Relaxed point defects in SrSmInS3Se (Pnma)

Each is one defect in a periodic cell, named by the atoms that it adds and removes. Nearby atoms may have rearranged, and its site needn't be the most stable one. Unless it was free, the lattice is the bulk crystal's, which may come from another functional.

One S vacancy (In12S35Se12Sm12Sr12, charge +2), loosely relaxed in r2SCAN+rVV10:
83
Lattice="11.4789 0 0 0 12.109 0 0 0 14.4493" pbc="T T T"
Se 1.646 3.034 0.128
Se 1.635 7.06 0.144
Se 1.648 11.09 0.125
Sm 7.071 1.01 1.207
S 5.066 2.925 1.328
S 5.031 7.064 1.299
S 5.065 11.205 1.328
Sm 6.956 5.037 1.444
Sm 6.956 9.093 1.445
In 10.763 3.036 1.667
In 10.797 7.065 1.677
In 10.765 11.096 1.667
Sr 2.902 1.01 2.186
Sr 3.033 5.04 2.294
Sr 3.033 9.089 2.294
S 8.371 2.969 2.738
S 8.431 7.065 2.714
S 8.372 11.16 2.737
S 0.045 1.01 3.108
S 0.06 5.029 3.108
S 0.063 9.1 3.107
S 5.804 5.034 4.143
S 5.801 9.094 4.14
S 2.782 3.002 4.489
S 2.711 7.064 4.497
S 2.782 11.13 4.486
Sr 8.915 1.01 4.896
Sr 8.79 5.039 4.897
Sr 8.789 9.09 4.898
In 5.078 7.065 5.52
Sm 1.257 1.01 5.786
In 4.942 3.288 5.804
Sm 1.222 5.053 5.774
Sm 1.223 9.078 5.774
In 4.942 10.84 5.801
S 10.771 7.065 5.932
S 10.792 3.025 5.957
S 10.792 11.105 5.958
Se 7.345 2.981 6.981
Se 7.342 11.153 6.98
Se 7.372 7.065 7.097
Se 4.128 1.01 7.196
Se 4.015 5.137 7.424
Se 4.013 8.995 7.424
S 0.784 1.01 8.508
S 0.723 5.055 8.506
S 0.723 9.074 8.507
Sm 10.271 7.065 8.649
Sm 10.322 3.027 8.68
Sm 10.322 11.102 8.682
In 6.434 1.01 8.857
In 6.42 5.078 8.91
In 6.419 9.047 8.91
Sr 2.695 3.046 9.582
Sr 2.638 7.066 9.644
Sr 2.695 11.084 9.583
S 8.791 1.009 9.874
S 8.779 5.035 9.889
S 8.778 9.095 9.89
S 5.655 3.033 10.266
S 5.656 11.095 10.264
S 5.658 7.063 10.354
S 11.42 3.029 11.357
S 11.381 7.063 11.373
S 11.421 11.101 11.36
S 3.058 1.01 11.748
S 3.029 5.04 11.79
S 3.029 9.089 11.792
Sr 8.461 3.04 12.09
Sr 8.425 7.066 12.122
Sr 8.461 11.091 12.092
In 0.701 1.01 12.78
In 0.653 5.051 12.816
In 0.653 9.074 12.817
S 6.478 1.011 13.026
Sm 4.531 3.026 13.023
Sm 4.526 7.064 13.033
Sm 4.532 11.104 13.023
S 6.452 5.028 13.177
S 6.451 9.101 13.177
Se 9.815 1.013 14.309
Se 9.784 5.034 14.352
Se 9.786 9.104 14.352

One S vacancy (In12S35Se12Sm12Sr12, charge -2), relaxed in r2SCAN+rVV10:
83
Lattice="11.4789 0 0 0 12.109 0 0 0 14.4493" pbc="T T T"
Se 1.653 3.033 0.131
Se 1.63 7.061 0.142
Se 1.653 11.093 0.135
S 4.975 7.065 1.224
Sm 7.012 1.013 1.31
S 5.028 2.94 1.328
S 5.029 11.192 1.329
Sm 6.923 5.06 1.504
Sm 6.926 9.071 1.503
In 10.747 3.036 1.694
In 10.804 7.064 1.678
In 10.749 11.094 1.698
Sr 2.877 1.012 2.258
Sr 3.064 5.033 2.364
Sr 3.065 9.093 2.36
S 8.469 7.064 2.702
S 8.362 2.986 2.766
S 8.359 11.148 2.763
S 11.47 1.013 3.105
S 0.062 5.038 3.093
S 0.06 9.091 3.098
S 5.817 5.149 4.057
S 5.834 8.977 4.057
S 2.635 11.131 4.449
S 2.627 2.999 4.451
S 2.67 7.065 4.503
Sr 8.751 9.085 4.947
Sr 8.766 1.01 5.01
Sr 8.748 5.044 4.953
In 5.241 2.704 5.247
In 5.258 11.437 5.219
In 5.052 7.066 5.562
Sm 1.281 1.005 5.816
Sm 1.247 5.013 5.785
Sm 1.251 9.117 5.784
S 10.788 3.016 5.948
S 10.792 7.065 5.93
S 10.785 11.106 5.947
Se 7.462 7.065 7.103
Se 7.611 3.039 7.216
Se 7.604 11.097 7.216
Se 4.115 5.047 7.317
Se 4.118 9.076 7.316
Se 3.972 1.002 7.497
S 0.686 1.01 8.546
S 0.721 5.054 8.518
S 0.721 9.075 8.517
Sm 10.257 7.063 8.649
Sm 10.249 3.028 8.678
Sm 10.248 11.106 8.677
In 6.394 1.01 8.838
In 6.411 5.025 8.843
In 6.411 9.106 8.844
Sr 2.722 3.032 9.51
Sr 2.772 7.064 9.462
Sr 2.721 11.094 9.511
S 8.765 1.012 9.988
S 8.769 5.073 9.968
S 8.774 9.057 9.964
S 5.672 3.037 10.345
S 5.694 7.067 10.322
S 5.671 11.093 10.345
S 11.387 3.031 11.387
S 11.365 7.065 11.386
S 11.391 11.094 11.392
S 3.033 1.008 11.755
S 3.016 5.049 11.753
S 3.013 9.08 11.752
Sr 8.416 3.043 12.108
Sr 8.415 7.068 12.142
Sr 8.418 11.087 12.105
In 0.677 1.008 12.789
In 0.649 5.054 12.802
In 0.651 9.07 12.807
Sm 4.505 3.033 13.014
Sm 4.526 7.068 12.968
Sm 4.505 11.093 13.015
S 6.446 1.009 13.112
S 6.434 5.034 13.203
S 6.437 9.1 13.202
Se 9.77 1.013 14.33
Se 9.776 5.019 14.344
Se 9.775 9.115 14.349

One S vacancy (In12S35Se12Sm12Sr12, charge +1, atomic moments summing to 0.6 μB), loosely relaxed in r2SCAN+rVV10:
83
Lattice="11.4789 0 0 0 12.109 0 0 0 14.4493" pbc="T T T"
Se 1.645 3.037 0.125
Se 1.638 7.061 0.139
Se 1.651 11.098 0.125
Sm 7.056 1.022 1.234
S 5.06 2.941 1.323
S 5.017 7.084 1.286
S 5.054 11.208 1.323
Sm 6.954 5.056 1.458
Sm 6.943 9.103 1.457
In 10.766 3.042 1.675
In 10.801 7.073 1.673
In 10.757 11.102 1.665
Sr 2.903 1.025 2.211
Sr 3.043 5.04 2.313
Sr 3.032 9.097 2.301
S 8.375 2.987 2.737
S 8.442 7.085 2.707
S 8.367 11.166 2.743
S 0.032 1.004 3.104
S 0.062 5.043 3.097
S 0.066 9.109 3.101
S 5.838 5.103 4.104
S 5.795 9.116 4.153
S 2.701 3.006 4.472
S 2.704 7.074 4.494
S 2.779 11.133 4.494
Sr 8.874 1.035 4.921
Sr 8.788 5.047 4.906
Sr 8.786 9.094 4.906
In 5.077 7.057 5.526
In 5.072 3.081 5.593
Sm 1.264 1.023 5.794
Sm 1.243 5.041 5.769
Sm 1.219 9.081 5.775
In 4.937 10.866 5.826
S 10.803 3.031 5.937
S 10.777 7.067 5.927
S 10.785 11.113 5.95
Se 7.359 11.15 6.992
Se 7.505 3.023 7.111
Se 7.393 7.089 7.105
Se 4.066 0.91 7.334
Se 4.096 5.013 7.328
Se 4.019 8.963 7.417
S 0.736 1.02 8.516
S 0.726 5.051 8.498
S 0.719 9.078 8.508
Sm 10.27 7.063 8.645
Sm 10.269 3.035 8.656
Sm 10.303 11.109 8.676
In 6.431 1.02 8.857
In 6.431 5.052 8.89
In 6.423 9.044 8.919
Sr 2.701 3.032 9.551
Sr 2.661 7.042 9.6
Sr 2.692 11.092 9.572
S 8.783 0.996 9.91
S 8.782 5.065 9.928
S 8.783 9.092 9.907
S 5.655 3.03 10.293
S 5.658 7.051 10.343
S 5.664 11.084 10.281
S 11.404 3.032 11.359
S 11.382 7.071 11.372
S 11.412 11.101 11.362
S 3.049 1.013 11.748
S 3.02 5.037 11.777
S 3.028 9.082 11.776
Sr 8.445 3.044 12.088
Sr 8.423 7.071 12.13
Sr 8.452 11.092 12.099
In 0.688 1.017 12.774
In 0.645 5.051 12.805
In 0.659 9.08 12.812
S 6.466 1.01 13.047
Sm 4.522 3.031 13.018
Sm 4.521 7.062 13.02
Sm 4.523 11.102 13.014
S 6.443 5.035 13.184
S 6.447 9.101 13.183
Se 9.801 1.023 14.312
Se 9.78 5.041 14.349
Se 9.788 9.113 14.347

One S vacancy (In12S35Se12Sm12Sr12, charge -1, atomic moments summing to 0.7 μB), relaxed in r2SCAN+rVV10:
83
Lattice="11.4789 0 0 0 12.109 0 0 0 14.4493" pbc="T T T"
Se 1.648 3.034 0.127
Se 1.636 7.06 0.14
Se 1.648 11.089 0.125
Sm 7.015 1.008 1.302
S 5.03 2.94 1.33
S 4.991 7.064 1.264
S 5.029 11.19 1.329
Sm 6.931 5.051 1.497
Sm 6.931 9.078 1.499
In 10.751 3.036 1.686
In 10.804 7.064 1.679
In 10.755 11.093 1.687
Sr 2.878 1.009 2.24
Sr 3.051 5.031 2.349
Sr 3.051 9.096 2.35
S 8.456 7.064 2.718
S 8.367 2.981 2.763
S 8.37 11.146 2.761
S 0.002 1.011 3.108
S 0.063 5.034 3.101
S 0.066 9.094 3.103
S 5.82 5.083 4.105
S 5.819 9.054 4.105
S 2.688 2.987 4.474
S 2.688 7.062 4.501
S 2.694 11.141 4.471
Sr 8.767 5.043 4.944
Sr 8.766 9.084 4.944
Sr 8.812 1.008 4.98
In 5.212 2.734 5.315
In 5.241 11.455 5.251
In 5.055 7.07 5.576
Sm 1.279 1.006 5.818
Sm 1.259 5.023 5.792
Sm 1.265 9.105 5.793
S 10.802 3.022 5.94
S 10.8 7.065 5.935
S 10.8 11.101 5.94
Se 7.444 7.065 7.097
Se 7.539 3.021 7.158
Se 7.534 11.113 7.159
Se 4.112 5.031 7.316
Se 4.108 9.086 7.32
Se 3.993 1.007 7.477
S 0.688 1.008 8.538
S 0.72 5.05 8.516
S 0.719 9.078 8.517
Sm 10.248 3.025 8.663
Sm 10.263 7.064 8.652
Sm 10.245 11.104 8.662
In 6.397 9.095 8.85
In 6.392 1.007 8.861
In 6.4 5.036 8.852
Sr 2.715 3.032 9.523
Sr 2.764 7.064 9.478
Sr 2.716 11.094 9.523
S 8.763 5.062 9.94
S 8.762 9.066 9.939
S 8.76 1.011 9.962
S 5.671 3.039 10.336
S 5.687 7.066 10.332
S 5.669 11.088 10.339
S 11.383 3.033 11.377
S 11.361 7.062 11.383
S 11.385 11.095 11.379
S 3.03 1.009 11.758
S 3.016 5.051 11.755
S 3.014 9.076 11.756
Sr 8.42 3.043 12.103
Sr 8.408 7.066 12.129
Sr 8.421 11.087 12.102
In 0.669 1.009 12.78
In 0.648 5.052 12.799
In 0.648 9.071 12.8
Sm 4.507 3.035 13.015
Sm 4.519 7.065 12.992
Sm 4.506 11.092 13.016
S 6.447 1.009 13.104
S 6.435 5.035 13.206
S 6.436 9.095 13.207
Se 9.773 1.013 14.332
Se 9.775 5.029 14.355
Se 9.777 9.108 14.356

One Se vacancy (In12S36Se11Sm12Sr12, charge +2), relaxed in r2SCAN+rVV10:
83
Lattice="11.4789 0 0 0 12.109 0 0 0 14.4493" pbc="T T T"
Se 1.656 7.057 0.15
Se 1.662 3.03 0.151
Se 1.662 11.085 0.15
S 5.027 3.028 1.299
S 5.035 7.06 1.26
S 5.027 11.093 1.299
Sm 6.948 1.007 1.423
Sm 6.98 5.049 1.383
Sm 6.979 9.072 1.383
In 10.775 3.052 1.626
In 10.775 11.071 1.627
In 10.841 7.061 1.683
Sr 3.027 1.006 2.315
Sr 3.038 5.04 2.331
Sr 3.037 9.08 2.329
S 8.421 3.028 2.7
S 8.469 7.06 2.667
S 8.42 11.094 2.699
S 0.027 1.007 3.038
S 0.08 5.022 3.114
S 0.078 9.1 3.114
S 5.825 5.134 4.068
S 5.825 8.984 4.066
S 5.74 1.005 4.173
S 2.692 7.062 4.545
S 2.726 2.967 4.631
S 2.729 11.158 4.632
Sr 8.708 1.006 4.886
Sr 8.775 5.069 4.872
Sr 8.775 9.051 4.87
In 5.146 3.175 5.409
In 5.148 10.942 5.408
Sm 1.015 1.006 5.626
In 5.023 7.06 5.622
Sm 1.198 5.044 5.798
Sm 1.199 9.082 5.797
S 10.749 7.062 5.95
S 10.672 3.049 5.969
S 10.671 11.073 5.967
Se 7.251 2.945 7.088
Se 7.362 7.064 7.079
Se 7.251 11.181 7.088
Se 4.056 4.979 7.342
Se 4.058 9.142 7.344
S 0.965 1.008 8.383
S 0.727 5.068 8.521
S 0.725 9.053 8.52
Sm 10.366 3.034 8.705
Sm 10.245 7.059 8.664
Sm 10.365 11.089 8.703
In 6.388 5.034 8.871
In 6.388 9.09 8.874
In 6.61 1.008 8.998
Sr 2.712 7.062 9.562
Sr 2.649 3.093 9.661
Sr 2.647 11.031 9.661
S 8.762 4.996 9.877
S 8.765 9.124 9.875
S 8.908 1.006 9.967
S 5.603 2.97 10.26
S 5.673 7.061 10.298
S 5.601 11.154 10.258
S 11.449 3.019 11.363
S 11.407 7.061 11.355
S 11.448 11.101 11.362
S 3.037 1.006 11.772
S 3.047 5.061 11.782
S 3.046 9.061 11.782
Sr 8.448 7.062 12.091
Sr 8.49 3.032 12.164
Sr 8.491 11.09 12.163
In 0.694 1.005 12.849
In 0.679 5.057 12.816
In 0.678 9.062 12.815
Sm 4.528 3.02 13.033
Sm 4.553 7.061 13.007
Sm 4.528 11.101 13.034
S 6.47 1.006 13.149
S 6.469 5.024 13.116
S 6.469 9.099 13.114
Se 9.811 1.009 14.307
Se 9.815 5.051 14.313
Se 9.814 9.078 14.314

One Se vacancy (In12S36Se11Sm12Sr12, charge -2), loosely relaxed in r2SCAN+rVV10:
83
Lattice="11.4789 0 0 0 12.109 0 0 0 14.4493" pbc="T T T"
Se 1.679 3.017 0.136
Se 1.671 7.068 0.149
Se 1.664 11.113 0.129
S 5.02 2.991 1.288
S 5 7.056 1.282
S 5.02 11.057 1.269
Sm 6.968 9.062 1.425
Sm 6.957 0.983 1.456
Sm 6.916 5.02 1.514
In 10.805 3.04 1.624
In 10.788 11.081 1.611
In 10.84 7.059 1.66
Sr 3.038 9.082 2.321
Sr 3.071 1.006 2.353
Sr 3.068 5.016 2.379
S 8.458 3.003 2.699
S 8.468 7.043 2.669
S 8.456 11.078 2.699
S 0.055 0.99 3.016
S 0.091 5.044 3.079
S 0.099 9.099 3.093
S 5.825 0.886 4.119
S 5.833 8.931 4.068
S 5.789 4.922 4.169
S 2.613 3.016 4.509
S 2.711 7.084 4.511
S 2.771 11.14 4.588
Sr 8.766 5.051 4.906
Sr 8.826 9.045 4.876
Sr 8.693 1.018 4.967
In 5.245 10.929 5.446
In 5.09 6.927 5.533
Sm 1.102 1.032 5.626
Sm 1.243 5.038 5.794
Sm 1.255 9.098 5.807
S 10.75 3.029 5.909
S 10.783 7.069 5.938
S 10.762 11.087 5.911
In 4.964 2.774 5.962
Se 7.511 10.944 7.008
Se 7.378 7.116 7.106
Se 7.668 3.264 7.157
Se 4.062 9.283 7.326
Se 3.957 5.303 7.433
S 0.932 1.017 8.385
S 0.696 5.049 8.521
S 0.717 9.088 8.517
In 6.11 1.067 8.656
Sm 10.243 3.029 8.652
Sm 10.244 7.067 8.653
Sm 10.264 11.141 8.65
In 6.424 5.066 8.877
In 6.399 9.108 8.895
Sr 2.744 3.097 9.546
Sr 2.66 7.095 9.592
Sr 2.721 11.075 9.598
S 8.703 0.996 9.809
S 8.794 9.094 9.918
S 8.799 5.084 9.976
S 5.658 7.089 10.325
S 5.643 3.158 10.399
S 5.65 11.009 10.406
S 11.412 3.007 11.341
S 11.407 11.109 11.339
S 11.397 7.069 11.359
S 3.039 1.027 11.739
S 2.998 5.064 11.78
S 3.011 9.078 11.787
Sr 8.402 11.126 12.047
Sr 8.397 3.012 12.056
Sr 8.441 7.072 12.128
In 0.669 1.01 12.793
In 0.642 5.035 12.801
In 0.657 9.08 12.805
Sm 4.534 3.039 13
Sm 4.544 7.06 13.013
Sm 4.538 11.1 12.982
S 6.451 1.01 13.174
S 6.477 5.068 13.227
S 6.48 9.061 13.185
Se 9.786 0.998 14.276
Se 9.818 5.018 14.304
Se 9.804 9.077 14.304

One Se vacancy (In12S36Se11Sm12Sr12, charge +1, atomic moments summing to 0.5 μB), relaxed in r2SCAN+rVV10:
83
Lattice="11.4789 0 0 0 12.109 0 0 0 14.4493" pbc="T T T"
Se 1.663 3.023 0.138
Se 1.656 7.057 0.142
Se 1.662 11.084 0.14
S 5.021 3.043 1.286
S 5.023 7.07 1.274
S 5.017 11.11 1.289
Sm 6.948 1.017 1.428
Sm 6.969 5.055 1.39
Sm 6.945 9.089 1.433
In 10.78 3.055 1.615
In 10.782 11.071 1.621
In 10.832 7.066 1.677
Sr 3.037 1.005 2.324
Sr 3.035 5.043 2.327
Sr 3.045 9.094 2.353
S 8.428 3.04 2.687
S 8.454 7.07 2.67
S 8.429 11.103 2.692
S 0.029 1.015 3.023
S 0.079 5.026 3.1
S 0.076 9.089 3.096
S 5.775 1.05 4.133
S 5.825 5.16 4.067
S 5.794 9.112 4.148
S 2.694 7.052 4.539
S 2.723 2.978 4.602
S 2.663 11.133 4.577
Sr 8.715 1.004 4.886
Sr 8.773 5.068 4.872
Sr 8.751 9.066 4.895
In 5.154 3.173 5.398
Sm 1.037 0.996 5.625
In 5.04 7.114 5.597
In 5.065 11.107 5.63
Sm 1.198 5.038 5.794
Sm 1.202 9.083 5.785
S 10.747 7.058 5.939
S 10.7 11.071 5.928
S 10.678 3.05 5.96
Se 7.281 2.93 7.086
Se 7.374 7.024 7.08
Se 7.482 11.112 7.16
Se 4.066 4.938 7.336
Se 4.038 9.023 7.409
S 0.938 1.003 8.386
S 0.724 5.064 8.517
S 0.706 9.056 8.51
Sm 10.353 3.025 8.696
Sm 10.242 7.059 8.655
Sm 10.31 11.081 8.662
In 6.381 5.023 8.877
In 6.407 9.073 8.87
In 6.614 0.971 8.951
Sr 2.661 3.079 9.634
Sr 2.7 7.054 9.568
Sr 2.654 11.027 9.622
S 8.763 4.997 9.881
S 8.771 9.091 9.916
S 8.912 1.015 9.985
S 5.617 2.955 10.26
S 5.672 7.048 10.313
S 5.615 11.134 10.266
S 11.446 3.024 11.36
S 11.403 7.055 11.352
S 11.436 11.096 11.351
S 3.037 0.999 11.759
S 3.053 5.052 11.776
S 3.045 9.063 11.778
Sr 8.476 3.031 12.15
Sr 8.442 7.056 12.1
Sr 8.474 11.087 12.151
In 0.687 0.995 12.827
In 0.685 5.056 12.808
In 0.669 9.065 12.801
Sm 4.53 3.013 13.023
Sm 4.548 7.063 13.013
Sm 4.529 11.102 13.026
S 6.465 5.025 13.125
S 6.465 9.093 13.149
S 6.466 1.007 13.153
Se 9.812 1.013 14.292
Se 9.818 5.055 14.308
Se 9.816 9.08 14.31

One Se vacancy (In12S36Se11Sm12Sr12, charge -1, atomic moments summing to 0.7 μB), loosely relaxed in r2SCAN+rVV10:
83
Lattice="11.4789 0 0 0 12.109 0 0 0 14.4493" pbc="T T T"
Se 1.675 3.016 0.14
Se 1.668 7.062 0.148
Se 1.664 11.101 0.128
S 5.021 2.993 1.291
S 5.008 7.047 1.289
S 5.02 11.066 1.278
Sm 6.956 0.984 1.447
Sm 6.97 9.062 1.412
Sm 6.925 5.023 1.498
In 10.798 3.038 1.621
In 10.785 11.073 1.615
In 10.841 7.053 1.664
Sr 3.036 9.073 2.327
Sr 3.065 1.004 2.352
Sr 3.069 5.002 2.393
S 8.452 3.002 2.695
S 8.468 7.049 2.668
S 8.445 11.079 2.701
S 0.057 0.988 3.02
S 0.1 5.03 3.089
S 0.093 9.09 3.098
S 5.827 8.927 4.06
S 5.812 0.915 4.152
S 5.797 4.898 4.187
S 2.718 7.069 4.535
S 2.696 2.98 4.596
S 2.761 11.134 4.587
Sr 8.713 1.017 4.946
Sr 8.792 5.059 4.885
Sr 8.805 9.049 4.885
In 5.219 10.914 5.432
In 5.093 6.919 5.543
Sm 1.091 1.015 5.64
Sm 1.247 5.024 5.803
Sm 1.244 9.09 5.81
In 5.054 2.803 5.919
S 10.762 3.03 5.902
S 10.782 7.061 5.942
S 10.745 11.076 5.922
Se 7.444 11.019 7.005
Se 7.67 3.294 7.133
Se 7.365 7.141 7.106
Se 4.048 9.256 7.33
Se 4.005 5.195 7.43
S 0.917 1.016 8.398
S 0.699 5.053 8.521
S 0.708 9.082 8.52
In 6.122 1.108 8.631
Sm 10.246 3.029 8.643
Sm 10.243 7.07 8.655
Sm 10.264 11.141 8.655
In 6.433 5.074 8.896
In 6.382 9.125 8.89
Sr 2.719 3.094 9.574
Sr 2.682 7.086 9.569
Sr 2.694 11.064 9.605
S 8.673 1.008 9.788
S 8.776 9.106 9.906
S 8.8 5.078 9.975
S 5.66 7.096 10.327
S 5.635 11.089 10.34
S 5.653 3.122 10.375
S 11.409 3.009 11.34
S 11.406 11.115 11.337
S 11.401 7.073 11.36
S 3.035 1.024 11.743
S 3.006 5.066 11.778
S 3.019 9.074 11.779
Sr 8.404 11.137 12.05
Sr 8.408 3.01 12.065
Sr 8.442 7.078 12.125
In 0.671 1.012 12.799
In 0.645 5.038 12.798
In 0.66 9.082 12.802
Sm 4.532 3.041 13.005
Sm 4.539 7.06 13.017
Sm 4.532 11.103 12.99
S 6.449 1.012 13.175
S 6.475 5.059 13.214
S 6.466 9.08 13.161
Se 9.791 0.999 14.285
Se 9.822 5.031 14.312
Se 9.803 9.083 14.304

One Sr vacancy (In12S36Se12Sm12Sr11, charge -2), relaxed in r2SCAN+rVV10:
83
Lattice="11.4789 0 0 0 12.109 0 0 0 14.4493" pbc="T T T"
Se 1.609 3.081 0.076
Se 1.666 7.065 0.146
Se 1.611 11.046 0.078
S 5.012 3.086 1.281
S 5.008 7.068 1.29
S 5.013 11.054 1.285
Sm 6.946 5.047 1.407
Sm 6.945 9.09 1.409
Sm 6.782 1.017 1.514
In 10.822 3.003 1.663
In 10.806 7.067 1.65
In 10.819 11.126 1.661
Sr 3.027 4.964 2.33
Sr 3.025 9.171 2.331
S 8.429 3.033 2.668
S 8.445 7.067 2.706
S 8.426 11.106 2.667
S -0.001 1.009 3.111
S 0.064 5.046 3.091
S 0.066 9.085 3.093
S 5.83 5.058 4.147
S 5.833 9.079 4.148
S 5.916 1.016 4.231
S 2.704 7.068 4.515
S 2.723 3.059 4.561
S 2.722 11.078 4.562
Sr 8.838 1.013 4.858
Sr 8.783 5.042 4.884
Sr 8.783 9.093 4.881
In 5.059 11.114 5.548
Sm 1.264 1.013 5.642
In 5.058 3.028 5.552
In 5.065 7.069 5.568
Sm 1.23 5.041 5.783
Sm 1.233 9.095 5.784
S 10.765 3.047 5.924
S 10.758 7.069 5.946
S 10.765 11.087 5.925
Se 7.423 3.053 7.114
Se 7.422 7.07 7.104
Se 7.42 11.09 7.112
Se 4.11 1.011 7.394
Se 4.094 5.065 7.383
Se 4.093 9.067 7.383
S 0.73 1.013 8.423
S 0.721 5.058 8.508
S 0.722 9.079 8.509
Sm 10.266 3.028 8.642
Sm 10.264 11.109 8.642
Sm 10.263 7.068 8.67
In 6.417 1.013 8.883
In 6.421 5.045 8.892
In 6.42 9.096 8.891
Sr 2.7 3.027 9.535
Sr 2.717 7.068 9.549
Sr 2.7 11.111 9.538
S 8.78 1.014 9.926
S 8.787 5.049 9.94
S 8.787 9.086 9.939
S 5.67 3.026 10.339
S 5.683 7.07 10.327
S 5.67 11.109 10.339
S 11.399 3.022 11.307
S 11.399 11.116 11.304
S 11.42 7.069 11.384
S 3.021 1.015 11.739
S 3.049 5.046 11.733
S 3.05 9.088 11.732
Sr 8.442 3.028 12.138
Sr 8.44 7.069 12.139
Sr 8.441 11.109 12.136
In 0.656 1.012 12.798
In 0.679 5.015 12.814
In 0.677 9.123 12.81
Sm 4.511 3.019 13.049
Sm 4.511 7.068 13.019
S 6.443 5.055 13.135
S 6.442 9.083 13.137
Sm 4.508 11.118 13.05
S 6.445 1.013 13.194
Se 9.809 1.014 14.286
Se 9.766 5.066 14.32
Se 9.766 9.076 14.318

One Sm vacancy (In12S36Se12Sm11Sr12, charge -3), relaxed in r2SCAN+rVV10:
83
Lattice="11.4789 0 0 0 12.109 0 0 0 14.4493" pbc="T T T"
Se 1.683 3.023 0.113
Se 1.678 7.058 0.113
Se 1.682 11.093 0.116
S 5.013 3.022 1.289
S 5.012 7.065 1.271
S 5.013 11.104 1.291
Sm 6.942 1.01 1.469
Sm 6.947 5.04 1.455
Sm 6.951 9.086 1.455
In 10.813 2.989 1.648
In 10.811 11.129 1.647
In 10.814 7.062 1.651
Sr 3.052 5.032 2.374
Sr 3.049 9.093 2.379
Sr 2.998 1.011 2.532
S 8.442 3.035 2.682
S 8.451 7.061 2.681
S 8.44 11.095 2.681
S 0.043 1.003 3.038
S 0.084 5.038 3.048
S 0.081 9.083 3.051
S 5.842 5.069 4.136
S 5.842 9.059 4.131
S 5.888 1.008 4.152
S 2.736 3.071 4.534
S 2.676 7.06 4.542
S 2.738 11.062 4.533
Sr 8.976 1.009 4.898
Sr 8.774 5.054 4.931
Sr 8.773 9.071 4.924
In 5.023 3.013 5.559
In 5.034 7.065 5.563
In 5.024 11.114 5.557
Sm 1.194 4.943 5.79
Sm 1.199 9.185 5.788
S 10.694 3.128 5.94
S 10.786 7.066 5.92
S 10.693 10.996 5.941
Se 7.363 3.065 7.077
Se 7.412 7.065 7.101
Se 7.363 11.064 7.075
Se 4.155 1.005 7.424
Se 4.08 5.076 7.388
Se 4.082 9.044 7.391
S 0.731 5.059 8.532
S 0.728 9.068 8.531
S 0.69 1.008 8.552
Sm 10.315 2.989 8.602
Sm 10.266 7.06 8.627
Sm 10.313 11.141 8.604
In 6.371 1.006 8.853
In 6.423 5.026 8.872
In 6.424 9.102 8.87
Sr 2.681 2.988 9.482
Sr 2.717 7.063 9.528
Sr 2.681 11.137 9.483
S 8.722 1.01 9.882
S 8.791 5.038 9.919
S 8.793 9.086 9.915
S 5.694 7.064 10.332
S 5.669 3.043 10.359
S 5.669 11.082 10.36
S 11.399 3.041 11.365
S 11.4 7.064 11.361
S 11.398 11.084 11.365
S 3.032 1.008 11.736
S 3.04 5.038 11.726
S 3.04 9.084 11.726
Sr 8.419 3.021 12.089
Sr 8.439 7.064 12.107
Sr 8.42 11.106 12.087
In 0.661 1.006 12.776
In 0.676 5.036 12.791
In 0.677 9.089 12.792
Sm 4.506 3.022 13.014
Sm 4.52 7.062 12.991
Sm 4.503 11.103 13.015
S 6.435 1.007 13.183
S 6.453 5.047 13.18
S 6.452 9.08 13.18
Se 9.767 1.01 14.229
Se 9.805 5.045 14.31
Se 9.803 9.088 14.305

One Sm vacancy (In12S36Se12Sm11Sr12, charge -2, atomic moments summing to 0.6 μB), loosely relaxed in r2SCAN+rVV10:
83
Lattice="11.4789 0 0 0 12.109 0 0 0 14.4493" pbc="T T T"
Se 1.683 3.027 0.102
Se 1.682 7.06 0.109
Se 1.68 11.09 0.099
S 5.008 3.024 1.296
S 5.013 7.063 1.278
S 5.006 11.103 1.295
Sm 6.93 1.008 1.471
Sm 6.944 5.04 1.454
Sm 6.943 9.089 1.452
In 10.811 2.998 1.646
In 10.827 7.06 1.648
In 10.807 11.122 1.646
Sr 3.044 5.035 2.375
Sr 3.044 9.09 2.372
Sr 2.994 1.008 2.527
S 8.438 3.03 2.678
S 8.458 7.066 2.667
S 8.436 11.097 2.681
S 0.036 1.004 3.024
S 0.079 5.039 3.063
S 0.077 9.082 3.065
S 5.847 5.068 4.137
S 5.849 9.058 4.135
S 5.878 1.009 4.159
S 2.724 3.066 4.534
S 2.68 7.064 4.544
S 2.724 11.057 4.531
Sr 8.958 1.009 4.887
Sr 8.785 5.049 4.91
Sr 8.786 9.079 4.916
In 5.013 3.024 5.54
In 5.014 11.104 5.537
In 5.039 7.063 5.559
Sm 1.208 4.952 5.787
Sm 1.208 9.173 5.789
S 10.787 7.062 5.924
S 10.71 3.093 5.977
S 10.714 11.037 5.977
Se 7.347 3.053 7.08
Se 7.417 7.063 7.095
Se 7.354 11.085 7.078
Se 4.107 1.003 7.417
Se 4.077 5.077 7.38
Se 4.084 9.047 7.379
S 0.725 5.047 8.533
S 0.729 9.078 8.532
S 0.69 1.006 8.607
Sm 10.245 3.046 8.611
Sm 10.27 7.064 8.63
Sm 10.245 11.075 8.611
In 6.365 1.01 8.866
In 6.411 5.037 8.865
In 6.413 9.09 8.864
Sr 2.728 3.027 9.494
Sr 2.719 7.063 9.525
Sr 2.73 11.096 9.493
S 8.743 1.006 9.881
S 8.776 5.057 9.924
S 8.775 9.069 9.926
S 5.693 7.063 10.333
S 5.684 3.041 10.362
S 5.688 11.085 10.359
S 11.413 3.01 11.328
S 11.413 11.12 11.326
S 11.405 7.064 11.354
S 3.032 1.005 11.717
S 3.044 5.043 11.728
S 3.045 9.082 11.728
Sr 8.422 3.021 12.098
Sr 8.441 7.063 12.124
Sr 8.422 11.106 12.102
In 0.677 1.009 12.798
In 0.685 5.035 12.783
In 0.686 9.09 12.782
Sm 4.505 3.017 13.023
Sm 4.526 7.063 13.001
Sm 4.508 11.107 13.022
S 6.441 1.009 13.185
S 6.453 5.043 13.18
S 6.453 9.081 13.178
Se 9.78 1.012 14.232
Se 9.822 5.038 14.291
Se 9.819 9.098 14.29
